Relaxed structures from a DFT study of the gas-phase reaction Zr(N(CH3)2)4 + cyclo[NHSiH2NHSiH2] → Zr(cyclo[NSiH2NHSiH2])(N(CH3)2)3 + HN(CH3)2; second reactant: a molecular model of a silazane ring of two Si, surface modeled: silicon nitride

They can include metastable forms and fragments. Learned potentials proposed many of the starting structures.

A free molecule (6 C, 23 H, 5 N, 2 Si and 1 Zr atoms, singlet), relaxed in ωB97X-D3(BJ):
37
pbc="F F F"
Zr -0.092 -0.131 0.297
C 1.511 2.278 0.768
H 1.235 3.265 0.348
H 2.296 2.44 1.532
H 1.972 1.698 -0.053
N 0.362 1.573 1.308
C -0.305 2.285 2.374
H -0.665 3.28 2.045
H 0.365 2.448 3.241
H -1.175 1.709 2.729
C -2.304 -2.136 1.53
H -3.014 -2.654 0.855
H -2.812 -2.003 2.505
H -1.444 -2.806 1.693
N -1.857 -0.878 0.981
C -2.931 0.062 0.717
H -2.528 1.002 0.287
H -3.668 -0.331 -0.01
H -3.476 0.348 1.638
C 1.108 -2.719 -0.247
H 1.159 -3.567 0.463
H 1.769 -2.952 -1.104
H 0.073 -2.689 -0.642
N 1.448 -1.455 0.382
C 2.804 -1.393 0.876
H 2.996 -0.411 1.336
H 3.544 -1.54 0.065
H 2.997 -2.167 1.645
N -0.224 0.333 -1.717
Si -1.02 1.398 -2.821
H -2.363 0.947 -3.286
H -1.197 2.794 -2.324
N 0.271 1.167 -3.955
H 0.451 1.475 -4.893
Si 1.065 0.092 -2.85
H 1.241 -1.306 -3.336
H 2.408 0.543 -2.379

The products' complex (8 C, 30 H, 6 N, 2 Si and 1 Zr atoms, singlet), relaxed in ωB97X-D3(BJ):
47
pbc="F F F"
Zr 0.035 -0.018 0.187
C 2.171 1.611 1.642
H 2.422 1.71 0.572
H 3.039 1.138 2.144
H 2.071 2.636 2.056
N 0.958 0.836 1.811
C 0.569 0.705 3.198
H 1.346 0.198 3.804
H 0.379 1.69 3.67
H -0.358 0.116 3.291
C -2.188 -1.682 1.588
H -3.167 -1.307 1.952
H -2.294 -2.771 1.418
H -1.461 -1.554 2.408
N -1.744 -0.993 0.398
C -2.614 -1.199 -0.743
H -3.634 -0.801 -0.564
H -2.715 -2.272 -0.997
H -2.207 -0.699 -1.638
C -2.255 2.258 0.716
H -2.943 1.403 0.737
H -1.791 2.353 1.71
H -2.819 3.184 0.502
N -1.2 2.014 -0.276
C -0.307 3.173 -0.424
H -0.856 4.078 -0.736
H 0.47 2.946 -1.165
H 0.179 3.368 0.542
C 2.687 -1.561 0.113
H 2.846 -1.625 1.205
H 3.349 -2.298 -0.379
H 3.008 -0.563 -0.224
N 1.289 -1.786 -0.247
C 0.882 -3.138 0.107
H 1.01 -3.335 1.188
H -0.174 -3.294 -0.152
H 1.482 -3.89 -0.443
N 0.72 0.316 -1.685
H -1.624 1.828 -1.183
Si 0.402 0.922 -3.263
H 1.266 2.072 -3.678
H -1.001 1.472 -3.375
N 0.71 -0.599 -3.923
H 0.743 -0.98 -4.85
Si 1.024 -1.35 -2.281
H 2.376 -1.948 -2.493
H -0.08 -2.361 -2.243

The reactants' complex (8 C, 30 H, 6 N, 2 Si and 1 Zr atoms, singlet), relaxed in ωB97X-D3(BJ):
47
pbc="F F F"
Zr -0.161 -0.011 -0.267
C -0.493 1.349 2.676
H -0.944 0.363 2.857
H 0.05 1.657 3.592
H -1.324 2.06 2.527
N 0.395 1.329 1.515
C 0.865 2.688 1.251
H 1.45 3.074 2.108
H 0.025 3.378 1.075
H 1.507 2.702 0.359
C -0.139 1.83 -2.812
H -0.966 1.87 -3.55
H 0.409 2.791 -2.885
H 0.55 1.028 -3.115
N -0.629 1.594 -1.468
C -1.53 2.644 -1.044
H -1.847 2.494 0.002
H -1.061 3.646 -1.103
H -2.449 2.675 -1.663
C 2.242 -1.539 -1.873
H 2.372 -2.638 -1.901
H 2.919 -1.142 -1.103
H 2.568 -1.144 -2.857
N 0.877 -1.172 -1.581
C -0.068 -1.74 -2.528
H -1.1 -1.409 -2.302
H -0.067 -2.848 -2.506
H 0.146 -1.421 -3.566
C -3.266 -0.262 0.387
H -3.199 0.834 0.307
H -3.985 -0.605 -0.384
H -3.712 -0.496 1.376
N -1.966 -0.87 0.227
C -2.017 -2.316 0.325
H -1.021 -2.755 0.151
H -2.707 -2.758 -0.422
H -2.358 -2.654 1.325
N 3.16 -1.196 1.697
H 4.159 -1.17 1.598
Si 1.954 0.152 1.648
H 2.111 0.535 0.175
H 2.562 1.067 2.662
N 0.777 -1.222 1.648
H -0.032 -1.26 2.247
Si 2.024 -2.453 1.706
H 2.003 -3.392 0.553
H 1.913 -3.288 2.938
